Relaxed structures from a DFT study of these cases:
- C on O's site with added F near the interface of amorphous SiO2 on amorphous InGaZnO4 (model 2)
- C on O's site near the interface of amorphous SiO2 on amorphous InGaZnO4 (model 2)

They can include metastable forms and reference structures, such as a clean host or a free molecule. Learned potentials proposed many of the starting structures, and made any amorphous part.

A periodic cell (CGa20In20O149Si35Zn20, charge +2), relaxed in HSE06:
245
Lattice="11 0 0 0 11 0 0 0 26.7144" pbc="T T T"
O 1.326 6.968 0.011
In 10.996 9.084 0.036
O 6.923 1.337 0.135
O 3.558 9.088 0.128
Zn 8.935 1.092 0.184
Zn 10.619 3.409 0.547
O 7.186 3.849 0.521
O 6.726 6.849 0.699
Zn 5.837 0.019 0.91
O 6.832 9.401 0.92
O 9.739 10.537 0.969
Ga 2.538 10.549 1.071
Zn 2.763 7.621 1.23
O 9.903 7.822 1.312
O 9.438 2.355 1.729
Zn 2.29 2.654 1.65
Zn 0.034 6.278 1.653
O 4.028 6.3 1.73
O 4.204 0.044 1.804
O 1.489 9.169 1.765
O 0.875 4.152 1.903
O 9.073 5.344 1.991
O 1.598 0.906 2.071
In 8.601 9.172 2.225
Zn 10.536 0.772 2.382
In 7.918 3.499 2.599
In 5.812 6.706 2.578
O 1.456 6.778 2.948
O 3.366 3.376 3.027
In 2.943 5.357 3.259
O 6.574 2.103 3.373
O 7.505 7.722 3.42
Ga 4.511 10.314 3.493
O 8.922 10.822 3.486
Ga 1.545 8.543 3.579
O 6.845 5.164 3.658
Ga 8.645 6.098 3.708
In 0.17 3.671 3.793
O 3.466 8.82 3.752
O 6.297 10.247 3.843
Zn 4.765 2.47 4.005
Zn 1.899 0.779 4.099
O 0.206 1.694 4.228
Ga 7.388 0.702 4.263
O 9.25 4.12 4.341
O 4.515 6.374 4.41
O 3.803 0.693 4.5
O 0.828 10.009 4.501
O 9.961 6.943 4.598
Zn 10.056 0.195 5.087
O 1.562 4.696 5.125
Zn 6.887 8.719 5.129
Ga 5.798 5.263 5.326
Ga 3.701 7.804 5.442
O 1.76 7.828 5.538
O 8.539 1.397 5.568
O 4.586 3.779 5.564
O 4.989 9.085 6.046
In 0.24 6.375 6.059
Ga 2.817 3.701 6.167
O 6.649 6.841 6.218
O 8.235 9.656 6.183
In 9.003 3.283 6.322
Ga 1.015 9.51 6.331
O 6.08 1.079 6.41
O 2.474 1.899 6.448
O 7.075 4.321 6.411
In 4.279 0.141 6.537
O 10.948 0.022 6.848
O 3.945 6.698 6.97
O 9.569 5.306 7.067
O 2.565 10.078 7.126
Zn 7.799 0.438 7.232
Ga 0.893 1.502 7.332
Zn 6.145 2.827 7.257
Ga 7.787 5.879 7.333
O 10.847 2.98 7.361
Zn 5.457 7.833 7.542
O 10.869 8.41 7.473
Ga 9.053 8.9 7.588
O 2.8 4.172 7.949
O 8.059 2.318 8.132
O 1.041 6.14 8.178
Ga 2.944 6.017 8.314
O 8.367 7.413 8.421
Zn 10.908 4.549 8.455
O 4.306 0.634 8.705
O 8.36 10.149 8.846
Zn 3.326 2.533 8.863
O 5.362 3.197 9.003
O 1.617 1.296 9.106
O 7.201 5.323 9.08
In 2.69 10.32 9.145
Ga 0.662 7.835 9.165
O 2.567 7.996 9.259
O 5.455 8.516 9.303
Ga 8.683 2.78 9.776
O 4.179 5.986 9.752
Ga 5.621 4.814 9.873
Ga 8.713 6.202 9.879
O 9.59 4.465 10.028
O 0.574 9.682 9.973
Zn 9.81 10.593 10.075
In 5.5 1.446 10.268
O 9.956 1.525 10.259
In 7.148 9.034 10.337
O 10.448 7.023 10.367
Ga 4.107 7.803 10.427
Ga 0.683 1.954 10.575
O 3.735 2.393 10.882
O 1.18 3.702 10.853
O 7.417 2.207 11.076
O 3.329 9.871 11.096
Zn 0.244 5.422 11.344
O 7.882 7.141 11.264
O 6.087 10.725 11.352
O 8.748 9.742 11.612
Ga 2.822 3.649 11.732
O 5.861 4.77 11.709
C 2.035 6.303 11.914
In 1.405 9.982 11.876
O 2.241 7.517 11.979
O 5.162 7.972 12.013
O 1.015 1.068 12.166
O 3.084 5.526 12.197
In 7.717 0.471 12.467
In 9.593 7.783 12.546
Zn 6.892 3.43 12.629
In 6.508 6.448 12.773
In 4.522 9.804 12.803
O 0.135 9.138 13.288
O 6.298 1.852 13.54
O 2.579 3.374 13.507
O 7.973 4.723 13.606
O 2.451 10.074 13.812
O 9.144 0.823 13.853
In 0.801 2.163 13.915
O 10.452 3.758 13.876
O 7.898 7.584 13.94
Zn 0.029 6.029 14.146
O 5.66 10.523 14.283
In 3.344 5.05 14.373
O 5.161 6.128 14.451
Si 1.055 9.684 14.535
Si 9.074 4.164 14.649
Si 5.678 1.05 14.817
O 0.182 10.941 15.101
O 4.19 1.554 15.22
O 1.816 6.189 15.227
Si 9.53 10.988 15.167
O 8.726 9.589 15.259
Si 7.893 8.219 15.43
O 8.376 3.075 15.579
O 3.727 7.964 15.56
O 1.617 2.348 15.721
O 9.692 5.315 15.712
Si 5.116 7.154 15.746
O 1.161 8.643 15.747
O 6.317 8.201 15.845
O 6.635 1.205 16.117
Si 3.136 2.342 16.146
Si 2.254 7.522 16.1
O 3.787 3.938 16.21
O 9.211 0.782 16.527
Si 8.03 1.869 16.593
O 8.615 7.413 16.622
O 4.999 6.157 17.005
Si 9.219 6.019 17.142
Si 4.609 4.662 17.474
O 3.141 1.851 17.663
O 2.377 7.373 17.676
O 5.913 3.813 17.782
O 8.142 5.103 17.892
O 8.021 2.441 18.091
O 10.433 6.3 18.152
O 0.721 0.725 18.423
Si 7.355 3.839 18.525
O 3.665 4.711 18.744
Si 1.997 1.702 18.794
O 1.393 3.13 19.244
Si 2.493 7.848 19.227
O 9.845 9.728 19.268
O 2.907 9.389 19.419
Si 10.826 0.007 19.584
Si 10.775 6.532 19.74
O 1.074 7.467 19.866
O 2.874 1.012 19.966
O 3.609 6.992 19.986
O 7.262 3.916 20.111
Si 3.735 5.41 20.213
O 9.887 1.097 20.347
O 0.015 5.069 20.404
O 9.627 7.397 20.482
Si 2.525 10.538 20.514
Si 1.178 3.951 20.623
Si 9.251 8.967 20.619
O 0.93 10.472 20.65
O 5.148 5.225 20.894
O 2.527 4.75 21.039
O 7.664 9.03 20.962
Si 6.446 4.447 21.404
Si 9.345 0.572 21.789
O 0.901 2.844 21.76
O 9.781 9.964 21.838
O 7.727 0.513 21.889
O 3.191 10.385 21.943
O 7.358 5.477 22.202
Si 7.225 9.983 22.228
O 5.915 3.199 22.268
O 5.643 9.806 22.329
O 9.976 1.505 22.938
Si 4.386 10.547 22.989
Si 0.401 2.245 23.162
O 4.849 1.049 23.337
O 8.808 7.401 23.347
O 9.626 5.006 23.387
Si 8.255 5.881 23.472
Si 5.308 2.561 23.596
O 7.845 9.721 23.716
O 1.333 1.192 23.989
O 3.952 3.298 24.156
O 0.432 3.455 24.22
O 0.949 5.973 24.341
O 3.87 9.861 24.345
Si 8.879 8.651 24.369
Si 10.764 4.88 24.493
O 6.435 2.732 24.758
O 7.499 5.602 24.84
O 10.322 9.144 24.822
O 3.193 7.318 24.891
Si 4.013 8.638 25.366
Si 2.076 6.29 25.452
O 5.593 8.306 25.454
Si 1.163 1.232 25.61
Si 3.457 3.441 25.678
O 8.187 8.147 25.777
O 2.803 4.889 25.918
O 10.191 4.89 26.037
O 10.735 1.763 26.151
O 2.329 2.33 26.213
O 1.517 10.782 26.228
Si 6.32 2.794 26.372
Si 6.768 8.205 26.526
O 4.717 3.058 26.662
In 8.279 5.621 26.71

A periodic cell (CGa20In20O149Si35Zn20, charge +1, net moment 1 μB), relaxed in HSE06:
245
Lattice="11 0 0 0 11 0 0 0 26.7144" pbc="T T T"
In 8.304 5.649 0.023
In 10.981 9.084 0.024
O 6.91 1.363 0.128
O 3.537 9.08 0.145
Zn 8.925 1.091 0.19
Zn 10.602 3.409 0.564
O 7.172 3.893 0.558
O 6.764 6.882 0.721
Zn 5.815 0.067 0.95
O 6.801 9.436 0.901
O 9.724 10.528 0.957
Ga 2.505 10.556 1.09
Zn 2.716 7.619 1.246
O 9.841 7.797 1.244
O 9.397 2.359 1.724
Zn 2.264 2.651 1.655
O 3.993 6.286 1.704
Zn 10.98 6.286 1.698
O 4.166 0.06 1.814
O 1.432 9.182 1.758
O 0.846 4.149 1.922
O 9.069 5.335 2.011
O 1.562 0.917 2.084
In 8.565 9.155 2.204
Zn 10.507 0.77 2.388
In 7.867 3.49 2.615
In 5.762 6.704 2.564
O 1.438 6.802 2.904
O 3.381 3.389 2.971
In 2.887 5.346 3.246
O 6.503 2.078 3.326
O 7.459 7.718 3.403
O 8.868 10.83 3.433
Ga 4.437 10.328 3.516
O 6.778 5.162 3.647
Ga 1.497 8.553 3.591
Ga 8.573 6.087 3.715
O 3.41 8.824 3.738
In 0.086 3.676 3.801
O 6.226 10.241 3.826
Zn 4.707 2.458 4.027
Ga 7.339 0.682 4.202
Zn 1.82 0.811 4.161
O 0.104 1.692 4.211
O 9.16 4.113 4.351
O 4.432 6.386 4.392
O 3.732 0.697 4.526
O 9.945 6.896 4.544
O 0.763 10.023 4.497
Zn 9.938 0.181 5.091
O 1.491 4.705 5.074
Zn 6.776 8.709 5.118
Ga 5.692 5.269 5.317
O 8.417 1.421 5.538
O 4.48 3.787 5.54
O 1.692 7.83 5.514
Ga 3.618 7.797 5.456
O 8.188 9.69 6.026
In 0.128 6.376 6.101
O 4.889 9.097 6.061
Ga 2.714 3.725 6.154
O 6.525 6.864 6.17
In 8.893 3.311 6.346
Ga 0.93 9.517 6.33
O 2.312 1.921 6.377
O 6.953 4.341 6.407
O 5.923 1.115 6.471
In 4.146 0.156 6.603
O 10.845 0.036 6.831
O 3.844 6.665 6.979
O 9.422 5.318 7.111
Zn 7.653 0.477 7.183
O 2.465 10.065 7.168
Ga 0.754 1.543 7.32
Zn 6.031 2.865 7.298
Ga 7.654 5.918 7.313
O 10.733 8.377 7.342
O 10.728 3.033 7.387
Ga 8.936 8.933 7.469
Zn 5.319 7.822 7.565
O 2.695 4.215 7.918
O 7.953 2.35 8.109
O 0.868 6.097 8.132
O 8.193 7.502 8.319
Ga 2.797 6.067 8.353
Zn 10.75 4.55 8.611
O 8.194 10.213 8.678
O 4.104 0.713 8.778
Zn 3.138 2.612 8.869
O 5.293 3.284 9.028
O 1.481 1.329 9.065
O 7.044 5.466 9.064
Ga 0.478 7.823 9.104
O 2.372 7.861 9.215
In 2.496 10.35 9.206
O 5.183 8.496 9.325
O 0.432 9.712 9.737
Ga 8.518 2.749 9.78
Ga 8.569 6.335 9.842
Ga 5.519 4.89 9.924
O 3.979 5.929 9.885
Zn 9.685 10.657 9.883
O 9.315 4.462 10.139
In 6.867 9.221 10.179
O 9.836 1.541 10.265
O 10.242 7.102 10.288
In 5.224 1.642 10.361
Ga 3.809 7.777 10.539
Ga 0.605 1.837 10.609
O 3.489 2.765 10.821
O 0.817 3.628 10.872
O 7.246 2.268 11.083
O 3.021 9.636 11.109
O 7.772 7.41 11.155
O 5.739 10.862 11.32
O 8.411 10.021 11.367
Ga 2.507 4.088 11.612
O 5.968 4.951 11.73
Zn 10.324 4.421 11.931
O 2.237 7.115 11.897
In 1.013 9.671 11.941
O 1.09 0.861 12.088
C 1.79 5.976 12.078
O 4.993 8.029 12.065
In 9.592 8.349 12.144
In 7.448 0.54 12.461
Zn 6.992 3.61 12.626
In 6.532 6.732 12.683
O 0.66 5.824 12.75
In 4.32 9.857 12.792
O 8.591 4.656 13.279
O 2.635 3.479 13.361
O 6.3 2.083 13.59
O 9.035 0.625 13.727
O 10.585 3.259 13.737
O 2.338 9.809 13.73
In 1.217 1.967 13.823
O 8.27 7.649 13.776
O 5.733 10.661 14.079
In 3.544 5.099 14.375
O 0.211 8.262 14.426
Si 9.406 4 14.539
O 5.654 6.13 14.469
Zn 0.508 6.43 14.712
Si 5.754 1.126 14.786
Si 1.187 9.461 14.842
O 0.262 10.83 14.892
Si 9.62 10.976 15.05
O 4.261 1.501 15.272
Si 8.284 8.146 15.329
O 8.902 9.603 15.444
O 8.392 3.186 15.474
O 10.12 5.106 15.622
O 4.218 8.053 15.612
O 1.783 2.371 15.697
O 2.206 6.415 15.669
Si 5.532 7.121 15.752
O 6.76 8.126 15.872
O 6.771 1.206 16.05
Si 3.275 2.37 16.204
O 1.89 9.083 16.245
O 9.425 0.942 16.332
O 3.991 3.911 16.263
O 9.058 7.219 16.399
Si 2.814 7.762 16.381
Si 8.162 1.917 16.47
Si 9.519 5.836 17.044
O 5.324 6.108 16.993
Si 4.771 4.691 17.512
O 3.242 1.86 17.714
O 8.349 5.014 17.769
O 3.123 7.575 17.93
O 8.152 2.42 17.998
O 6.017 3.814 17.981
O 10.657 6.141 18.135
O 0.827 0.7 18.418
Si 7.541 3.812 18.521
O 3.717 4.885 18.694
Si 2.072 1.703 18.807
O 1.435 3.127 19.23
O 9.937 9.718 19.244
Si 2.78 7.901 19.46
Si 10.926 10.985 19.572
Si 10.982 6.55 19.691
O 1.222 7.571 19.686
O 3.201 9.408 19.802
O 2.928 1.069 20.022
O 7.58 3.897 20.126
O 9.976 1.08 20.315
Si 3.867 5.34 20.25
O 3.624 6.917 20.403
O 9.789 7.388 20.413
O 0.3 5.163 20.472
Si 1.325 3.912 20.643
Si 9.338 8.939 20.581
O 5.364 5.098 20.69
O 1.019 10.463 20.659
Si 2.613 10.632 20.674
O 7.739 8.974 20.915
O 2.774 4.498 21.073
Si 6.633 4.402 21.354
Si 9.389 0.55 21.736
O 7.769 0.48 21.771
O 0.923 2.82 21.755
O 9.837 9.946 21.806
Si 7.244 9.965 22.138
O 7.397 5.509 22.203
O 5.645 9.843 22.231
O 3.186 10.669 22.152
O 6.055 3.192 22.255
O 9.975 1.494 22.902
Si 4.495 10.617 23.059
Si 0.399 2.233 23.152
O 8.856 7.422 23.341
O 9.63 5.002 23.386
O 5.099 1.053 23.454
Si 8.285 5.91 23.482
Si 5.438 2.609 23.612
O 7.836 9.727 23.638
O 1.315 1.181 23.988
O 4.029 3.291 24.124
O 0.425 3.446 24.204
O 0.944 5.969 24.322
Si 8.876 8.691 24.344
O 4.001 9.898 24.402
Si 10.766 4.872 24.492
O 6.533 2.866 24.783
O 10.31 9.202 24.806
O 7.535 5.665 24.857
O 3.151 7.371 24.851
Si 2.072 6.308 25.427
Si 4.012 8.639 25.391
O 5.567 8.218 25.478
Si 1.166 1.246 25.61
Si 3.482 3.45 25.636
O 8.162 8.225 25.746
O 2.834 4.908 25.846
O 10.194 4.88 26.033
O 10.739 1.772 26.16
O 2.34 2.353 26.175
O 1.526 10.797 26.225
Si 6.337 2.837 26.389
Si 6.762 8.222 26.526
O 4.727 3.072 26.636
O 1.313 6.969 26.701

A periodic cell (CGa20In20O149Si35Zn20), relaxed in HSE06:
245
Lattice="11 0 0 0 11 0 0 0 26.7144" pbc="T T T"
In 10.987 9.044 0.037
O 6.937 1.435 0.123
In 8.376 5.726 0.063
O 3.537 9.067 0.137
Zn 8.997 1.15 0.193
Zn 10.689 3.511 0.599
O 7.208 3.945 0.553
O 6.759 6.903 0.746
Zn 5.834 0.136 0.916
O 6.77 9.467 0.894
O 9.736 10.546 0.956
Ga 2.523 10.548 1.083
Zn 2.653 7.577 1.193
O 9.753 7.83 1.278
O 9.462 2.409 1.74
Zn 2.328 2.586 1.702
O 3.95 6.264 1.668
O 4.193 0.067 1.795
O 1.43 9.193 1.759
O 0.955 4.074 2.015
O 1.604 0.88 2.139
O 9.032 5.332 2.064
In 8.489 9.205 2.212
Zn 10.68 6.54 2.333
Zn 10.546 0.753 2.383
In 7.847 3.447 2.587
In 5.705 6.669 2.558
O 3.494 3.372 2.945
O 1.475 6.853 2.887
In 2.814 5.279 3.16
O 6.512 2.039 3.337
O 7.42 7.676 3.429
O 8.847 10.841 3.439
Ga 4.461 10.337 3.491
O 6.701 5.109 3.648
Ga 1.574 8.602 3.588
O 3.458 8.82 3.739
In 0.004 3.622 3.791
Ga 8.433 6.005 3.789
O 6.24 10.219 3.84
Zn 4.731 2.43 4.066
O 0.064 1.645 4.207
Ga 7.329 0.669 4.271
Zn 1.826 0.838 4.264
O 9.081 4.059 4.359
O 4.375 6.326 4.369
O 10.022 6.725 4.351
O 0.781 10.012 4.516
O 3.763 0.669 4.55
O 1.439 4.679 5.049
Zn 9.93 0.138 5.093
Zn 6.759 8.681 5.125
Ga 5.621 5.232 5.337
Ga 3.615 7.737 5.446
O 1.695 7.798 5.507
O 8.441 1.399 5.583
O 4.446 3.73 5.588
O 8.216 9.633 5.99
Ga 2.653 3.693 6.126
In 0.115 6.326 6.089
O 6.508 6.827 6.144
O 4.89 9.032 6.073
O 2.191 1.899 6.263
Ga 0.927 9.481 6.337
O 5.956 1.066 6.426
In 8.881 3.31 6.388
O 6.916 4.315 6.402
In 4.202 0.059 6.602
O 10.821 10.989 6.845
O 9.396 5.342 6.987
O 3.856 6.587 6.956
O 2.467 10.046 7.148
Zn 7.682 0.478 7.22
Ga 0.706 1.517 7.316
Zn 6.002 2.827 7.276
Ga 7.642 5.898 7.298
O 10.721 8.315 7.3
O 10.701 3.023 7.45
Ga 8.929 8.905 7.465
Zn 5.316 7.755 7.575
O 2.638 4.163 7.898
O 7.919 2.343 8.12
O 0.856 6.044 8.132
Ga 2.788 6.027 8.336
O 8.176 7.478 8.307
O 4.112 0.686 8.734
O 8.18 10.183 8.66
Zn 3.142 2.576 8.84
Zn 10.944 4.425 8.799
O 1.479 1.292 9.034
O 5.282 3.26 9.008
O 7.043 5.442 9.041
Ga 0.47 7.781 9.089
O 2.367 7.833 9.162
In 2.487 10.32 9.188
O 5.165 8.476 9.306
O 0.416 9.672 9.694
Ga 8.493 2.739 9.793
O 3.982 5.906 9.844
Ga 8.568 6.305 9.84
Ga 5.519 4.865 9.91
Zn 9.67 10.621 9.883
O 9.816 1.514 10.214
O 9.289 4.442 10.153
In 6.838 9.188 10.191
O 10.238 7.069 10.267
In 5.213 1.629 10.36
Ga 3.783 7.743 10.527
Ga 0.583 1.797 10.578
O 0.768 3.629 10.698
O 3.466 2.733 10.77
O 7.226 2.246 11.091
O 3.005 9.595 11.081
O 7.777 7.391 11.153
O 8.381 10.016 11.346
O 5.709 10.843 11.308
Ga 2.444 4.019 11.594
O 5.994 4.945 11.694
O 2.2 7.067 11.819
Zn 10.306 4.394 11.946
In 0.997 9.638 11.921
O 1.011 0.811 12.046
C 1.757 5.927 12.031
O 4.995 8.018 12.031
In 9.572 8.361 12.165
In 7.417 0.513 12.478
Zn 6.971 3.617 12.651
O 0.641 5.796 12.733
In 6.538 6.728 12.687
In 4.311 9.832 12.786
O 2.491 3.307 13.262
O 8.584 4.678 13.267
O 6.296 2.074 13.594
O 9.021 0.518 13.728
O 10.515 3.203 13.709
O 2.347 9.862 13.685
In 1.149 1.88 13.85
O 8.256 7.802 13.785
O 5.74 10.657 14.056
In 3.599 5.058 14.196
O 0.277 8.281 14.398
Si 9.382 4.003 14.529
O 6.026 6.127 14.538
Zn 0.588 6.44 14.732
Si 5.743 1.116 14.79
Si 1.238 9.482 14.835
O 0.28 10.841 14.894
Si 9.632 10.963 15.081
O 4.254 1.47 15.282
Si 8.259 8.192 15.37
O 8.343 3.199 15.454
O 4.231 7.929 15.503
O 10.118 5.075 15.617
O 8.966 9.605 15.587
O 1.774 2.334 15.711
Si 5.607 7.096 15.746
O 2.094 6.447 15.88
O 6.777 1.184 16.043
O 6.751 8.212 15.961
Si 3.266 2.355 16.214
O 2 9.146 16.21
O 9.447 1.002 16.306
O 3.992 3.859 16.305
O 9.038 7.186 16.361
Si 2.857 7.766 16.385
Si 8.151 1.933 16.459
Si 9.504 5.818 17.02
O 5.346 6.091 16.988
Si 4.757 4.688 17.498
O 3.24 1.805 17.72
O 8.328 5.006 17.75
O 3.293 7.728 17.926
O 8.133 2.425 17.993
O 5.99 3.813 18.032
O 10.612 6.133 18.138
O 0.823 0.709 18.443
Si 7.523 3.82 18.521
O 3.711 4.935 18.687
Si 2.078 1.708 18.817
O 1.449 3.141 19.229
O 9.929 9.747 19.273
Si 2.816 7.951 19.434
O 1.24 7.618 19.542
Si 10.928 0.004 19.598
Si 0.013 6.585 19.654
O 3.218 9.442 19.866
O 2.91 1.099 20.064
O 7.592 3.931 20.131
Si 3.877 5.375 20.238
O 9.985 1.102 20.345
O 3.574 6.938 20.42
O 9.846 7.419 20.436
O 0.38 5.222 20.461
Si 1.365 3.939 20.636
Si 9.355 8.956 20.61
O 5.388 5.182 20.672
O 1.015 10.475 20.69
Si 2.608 10.66 20.717
O 7.753 8.987 20.947
O 2.827 4.484 21.075
Si 6.636 4.455 21.343
O 7.787 0.504 21.805
Si 9.407 0.571 21.768
O 0.926 2.863 21.754
O 9.844 9.965 21.841
O 6.034 3.251 22.238
O 7.392 5.541 22.231
O 5.648 9.902 22.235
Si 7.25 9.991 22.156
O 3.172 10.701 22.2
O 10.003 1.518 22.928
Si 4.504 10.676 23.075
Si 0.424 2.272 23.157
O 5.09 1.125 23.446
O 9.625 5.011 23.39
O 8.865 7.44 23.369
Si 8.29 5.928 23.508
Si 5.429 2.679 23.604
O 7.819 9.738 23.663
O 1.349 1.233 24.002
O 4.033 3.373 24.126
O 0.451 3.487 24.205
O 0.943 6.013 24.245
Si 8.869 8.713 24.366
O 4.063 9.976 24.447
Si 10.781 4.909 24.483
O 3.186 7.43 24.737
O 6.541 2.922 24.765
O 10.294 9.241 24.831
O 7.567 5.691 24.9
Si 2.069 6.411 25.332
Si 4.026 8.669 25.374
O 5.572 8.215 25.473
Si 1.208 1.306 25.625
Si 3.488 3.55 25.64
O 2.813 5.006 25.815
O 8.159 8.241 25.772
O 10.231 4.923 26.028
O 10.791 1.844 26.19
O 2.377 2.422 26.187
O 1.564 10.857 26.233
Si 6.359 2.911 26.372
O 1.313 7.163 26.542
Si 6.749 8.233 26.538
O 4.753 3.183 26.624

A periodic cell (CGa20In20O149Si35Zn20), relaxed in HSE06:
245
Lattice="11 0 0 0 11 0 0 0 26.7144" pbc="T T T"
O 6.96 1.393 0.126
In 8.353 5.683 0.063
In 0.009 9.029 0.083
O 3.536 9.063 0.119
Zn 9.018 1.13 0.209
O 7.23 3.886 0.533
Zn 10.712 3.496 0.623
O 6.732 6.867 0.74
Zn 5.89 0.094 0.945
O 6.829 9.431 0.923
O 9.757 10.539 0.992
Ga 2.556 10.527 1.105
Zn 2.705 7.572 1.232
O 9.795 7.843 1.351
O 9.504 2.377 1.75
Zn 2.342 2.572 1.739
O 4.006 6.267 1.723
O 4.244 0.011 1.803
O 1.48 9.172 1.813
O 0.987 4.068 2.031
O 9.064 5.316 2.062
O 1.645 0.854 2.154
Zn 10.745 6.522 2.331
In 8.526 9.218 2.278
Zn 10.566 0.74 2.433
In 7.914 3.418 2.598
In 5.772 6.651 2.609
O 1.528 6.828 2.942
O 3.522 3.346 2.984
In 2.891 5.27 3.21
O 6.614 2.009 3.38
O 7.499 7.633 3.473
Ga 4.574 10.264 3.484
O 8.938 10.798 3.549
Ga 1.647 8.585 3.637
O 6.785 5.069 3.665
O 3.544 8.761 3.731
In 0.102 3.618 3.839
Ga 8.527 5.967 3.815
O 6.368 10.181 3.789
Zn 4.822 2.406 4.023
O 0.168 1.64 4.225
Zn 1.92 0.814 4.261
Ga 7.365 0.663 4.426
O 9.168 4.035 4.377
O 4.486 6.27 4.43
O 10.113 6.68 4.402
O 3.866 0.629 4.502
O 0.932 10.003 4.617
Zn 10.1 0.107 5.145
O 1.575 4.642 5.084
Zn 6.906 8.676 5.145
Ga 5.772 5.16 5.36
Ga 3.731 7.724 5.452
O 1.799 7.783 5.547
O 8.627 1.331 5.646
O 4.595 3.663 5.599
O 5.035 9.013 5.982
Ga 2.796 3.613 6.134
In 0.281 6.32 6.104
O 6.169 0.958 6.237
O 6.678 6.747 6.192
O 8.318 9.547 6.168
O 2.353 1.814 6.279
In 9.03 3.223 6.403
O 7.077 4.236 6.426
In 4.316 0.069 6.516
Ga 1.11 9.484 6.466
O 0.001 10.97 6.913
O 9.593 5.272 7.046
O 3.967 6.671 7.013
Zn 7.845 0.348 7.287
Zn 6.157 2.693 7.256
Ga 7.806 5.806 7.345
O 2.702 9.909 7.272
Ga 0.885 1.487 7.412
O 10.865 3.001 7.423
Zn 5.533 7.741 7.516
O 10.918 8.349 7.502
Ga 9.087 8.837 7.638
O 2.831 4.103 7.892
O 8.019 2.218 8.122
O 1.087 6.091 8.138
Ga 2.969 5.935 8.332
O 8.441 7.314 8.406
O 4.414 0.656 8.587
Zn 10.937 4.531 8.656
O 8.323 10.074 8.84
Zn 3.297 2.495 8.883
O 5.415 3.097 8.994
O 1.635 1.407 9.097
O 7.141 5.333 9.056
O 5.389 8.768 9.06
Ga 0.692 7.805 9.239
In 3.53 9.77 9.185
O 2.568 7.8 9.549
Ga 8.569 2.645 9.798
O 4.175 5.818 9.767
Ga 5.634 4.687 9.888
Ga 8.681 6.123 9.919
O 9.406 4.317 10.067
Zn 9.731 10.557 10.112
O 9.931 1.472 10.181
O 0.327 9.446 10.176
O 10.558 6.699 10.269
In 5.292 1.422 10.388
In 6.94 8.991 10.367
Ga 0.658 1.967 10.526
O 3.704 2.697 10.847
O 1.003 3.76 10.858
O 7.324 2.158 11.119
Ga 3.739 7.138 11.091
O 3.37 10.624 11.051
O 7.843 7.197 11.162
O 5.988 10.698 11.322
O 8.572 9.822 11.629
Ga 2.695 3.931 11.656
O 5.942 4.802 11.709
C 10.704 6.558 11.765
In 1.493 10.101 11.782
O 5.316 7.942 11.855
Zn 10.506 4.63 12.001
O 0.858 1.101 12.128
O 3.054 5.705 12.185
O 2.753 8.318 12.267
In 7.499 0.446 12.53
In 9.504 8.149 12.491
Zn 6.893 3.438 12.653
Zn 1.377 7.031 12.687
In 4.34 9.733 12.735
In 6.646 6.455 12.767
O 2.523 3.504 13.438
O 0.278 9.162 13.383
O 6.16 1.92 13.537
O 8.007 4.732 13.622
O 10.295 3.496 13.658
O 2.419 10.549 13.838
O 8.898 0.693 13.926
In 0.937 2.132 13.891
O 8.056 7.572 13.947
O 5.576 10.555 14.156
In 3.367 5.192 14.255
O 5.232 6.285 14.412
Si 9.115 4.098 14.636
Si 1.123 9.931 14.55
Si 5.568 1.053 14.777
O 2.047 6.574 15.012
O 0.127 0.133 15.065
O 4.115 1.601 15.227
Si 9.49 10.976 15.205
O 8.979 9.456 15.373
O 8.335 3.008 15.532
Si 8.076 8.133 15.467
O 3.949 8.255 15.613
O 1.605 2.525 15.732
O 9.798 5.094 15.745
Si 5.235 7.287 15.72
O 1.404 8.998 15.827
O 6.51 8.24 15.869
Si 2.436 7.784 16.023
O 6.541 1.173 16.077
Si 3.128 2.482 16.134
O 3.829 4.052 16.149
O 9.105 0.721 16.576
Si 7.939 1.828 16.555
O 8.724 7.233 16.617
O 5.06 6.264 16.962
Si 9.359 5.847 17.118
Si 4.639 4.778 17.414
O 2.488 7.471 17.599
O 3.156 1.997 17.659
O 5.928 3.927 17.782
O 8.277 5.006 17.961
O 7.901 2.377 18.068
O 10.544 6.2 18.155
O 0.756 0.806 18.412
Si 7.361 3.815 18.529
O 3.678 4.821 18.683
Si 2.03 1.787 18.788
Si 2.557 7.914 19.151
O 1.414 3.194 19.28
O 9.888 9.79 19.254
O 2.968 9.455 19.388
Si 10.872 0.066 19.564
Si 10.852 6.557 19.713
O 1.13 7.529 19.78
O 2.919 1.072 19.94
O 3.648 7.066 19.966
O 7.273 3.866 20.127
Si 3.794 5.483 20.163
O 9.941 1.145 20.355
O 9.695 7.442 20.436
O 0.11 5.15 20.491
Si 2.579 10.593 20.485
Si 9.311 9.007 20.597
O 0.984 10.523 20.621
Si 1.257 4.012 20.666
O 5.227 5.3 20.811
O 2.634 4.788 21.032
O 7.724 9.069 20.959
Si 6.458 4.46 21.391
Si 9.418 0.599 21.796
O 0.999 2.894 21.802
O 9.847 9.99 21.828
O 7.801 0.545 21.913
O 3.24 10.437 21.92
O 7.369 5.452 22.241
Si 7.281 10.016 22.23
O 5.843 3.252 22.259
O 5.694 9.877 22.319
O 10.062 1.525 22.942
Si 4.42 10.588 22.988
Si 0.479 2.277 23.191
O 4.852 1.094 23.359
O 9.635 4.985 23.413
O 8.817 7.388 23.372
Si 8.269 5.864 23.513
Si 5.287 2.615 23.612
O 7.884 9.723 23.714
O 1.397 1.226 24.032
O 3.94 3.349 24.186
O 0.482 3.484 24.246
O 0.95 6.003 24.302
O 3.913 9.881 24.335
Si 8.891 8.641 24.393
Si 10.786 4.896 24.515
O 6.441 2.787 24.747
O 3.239 7.336 24.802
O 7.541 5.606 24.898
O 10.327 9.132 24.86
Si 2.076 6.374 25.401
Si 4.021 8.649 25.36
O 5.601 8.312 25.47
Si 1.213 1.273 25.658
Si 3.463 3.518 25.716
O 8.178 8.15 25.794
O 2.781 4.963 25.919
O 10.224 4.904 26.054
O 10.79 1.825 26.186
O 2.372 2.376 26.259
O 1.551 10.82 26.266
Si 6.353 2.855 26.367
O 1.336 7.148 26.605
Si 6.764 8.214 26.555
O 4.755 3.152 26.665
